Relaxed structures: AlSb/In0.5625Ga0.4375Sb on InP0.4375Sb0.5625(001)

Each layer is strained to the substrate's lattice, and an alloy is one quasirandom cell.

Bulk In0.5625Ga0.4375Sb, strained in its (001) plane (7 Ga, 9 In and 16 Sb atoms), relaxed in r2SCAN+rVV10:
32
Lattice="8.8332 0 0 0 8.8332 0 0 0 12.8808" pbc="T T T"
Ga 4.459 4.455 0.857
In 8.802 4.451 0.852
In 4.454 8.797 0.858
In 8.793 8.788 0.86
Sb 2.3 4.515 2.387
Sb 6.543 4.421 2.496
Sb 2.207 8.725 2.524
Sb 6.622 0.005 2.634
In 2.22 2.254 4.048
Ga 2.226 6.566 4.043
Ga 6.606 2.264 4.06
Ga 6.609 6.579 4.051
Sb 0 6.524 5.53
Sb 8.73 2.307 5.636
Sb 4.417 6.539 5.556
Sb 4.514 2.298 5.661
Ga 4.449 4.455 7.187
Ga 8.799 4.453 7.184
In 4.452 8.801 7.198
In 8.791 8.798 7.196
Sb 2.209 4.423 8.633
Sb 6.623 4.514 8.744
Sb 2.216 0.008 8.834
Sb 6.608 8.731 8.948
In 2.236 2.278 10.441
In 6.603 2.265 10.444
In 2.232 6.568 10.437
Ga 6.603 6.561 10.437
Sb 8.732 6.608 11.984
Sb 0.004 2.212 12.102
Sb 4.52 6.521 12.077
Sb 4.419 2.313 12.194

A superlattice of the two layers (24 Al, 11 Ga, 13 In and 48 Sb atoms), relaxed in r2SCAN:
96
Lattice="8.8332 0 0 0 8.8332 0 0 0 37.5906" pbc="T T T"
Al 4.429 4.431 0.747
Al 8.82 4.431 0.732
Al 4.43 8.819 0.742
Al 8.82 8.818 0.698
Sb 2.198 0 2.232
Sb 2.204 4.418 2.246
Sb 6.629 4.435 2.276
Sb 6.636 8.814 2.261
Al 2.205 2.206 3.768
Al 6.629 2.206 3.771
Al 2.205 6.628 3.77
Al 6.629 6.627 3.803
Sb 0.002 2.207 5.298
Sb 4.416 2.206 5.292
Sb 0.008 6.627 5.31
Sb 4.409 6.628 5.304
Al 0.003 0.003 6.826
Al 4.415 0.003 6.825
Al 0.003 4.415 6.824
Al 4.415 4.415 6.823
Sb 2.209 0.002 8.348
Sb 6.626 0.001 8.345
Sb 2.208 4.416 8.349
Sb 6.627 4.417 8.346
Al 2.207 2.207 9.869
Al 6.629 2.207 9.869
Al 2.207 6.627 9.871
Al 6.629 6.627 9.871
Sb 0.003 2.202 11.397
Sb 4.416 2.209 11.381
Sb 0.002 6.632 11.402
Sb 4.417 6.626 11.387
Al 0.004 0.003 12.94
Al 4.416 0.004 12.903
Al 0.004 4.414 12.912
Al 4.415 4.414 12.903
Sb 6.604 0.01 14.442
Sb 2.213 4.414 14.433
Sb 6.623 4.407 14.419
Sb 2.233 0.004 14.455
Al 6.606 6.615 15.932
Al 2.232 2.219 15.977
Al 6.604 2.219 15.972
Al 2.232 6.616 15.965
Sb 0 2.193 17.438
Sb 8.818 6.638 17.403
Sb 4.42 2.289 17.532
Sb 4.438 6.551 17.495
Ga 4.44 4.438 19.106
In 8.813 4.431 19.105
In 4.439 8.822 19.16
In 8.807 8.816 19.159
Sb 6.539 4.42 20.742
Sb 2.298 4.49 20.665
Sb 2.206 8.742 20.833
Sb 6.622 0.01 20.912
Ga 6.603 2.272 22.337
Ga 2.223 6.557 22.316
Ga 6.607 6.574 22.32
In 2.218 2.257 22.36
Sb 4.417 6.534 23.835
Sb 8.83 6.521 23.81
Sb 8.72 2.31 23.929
Sb 4.521 2.3 23.955
Ga 4.45 4.456 25.479
Ga 8.795 4.455 25.474
In 4.453 8.795 25.488
In 8.787 8.794 25.486
Sb 2.208 4.425 26.924
Sb 6.622 4.513 27.037
Sb 2.215 0.008 27.13
Sb 6.608 8.727 27.246
In 2.236 2.285 28.74
In 6.605 2.267 28.743
In 2.23 6.564 28.735
Ga 6.602 6.552 28.734
Sb 8.729 6.592 30.286
Sb 0.004 2.223 30.408
Sb 4.521 6.51 30.377
Sb 4.421 2.325 30.497
In 4.457 8.796 32.019
In 8.788 8.783 32.026
Ga 4.462 4.459 32.066
In 8.799 4.452 32.066
Sb 2.304 4.529 33.609
Sb 6.541 4.424 33.733
Sb 2.209 8.712 33.67
Sb 6.618 8.832 33.795
In 2.223 2.221 35.205
Ga 6.601 2.227 35.262
Ga 2.23 6.603 35.254
Ga 6.604 6.611 35.27
Sb 8.753 2.223 36.818
Sb 0.004 6.608 36.755
Sb 4.414 6.627 36.799
Sb 4.489 2.207 36.86
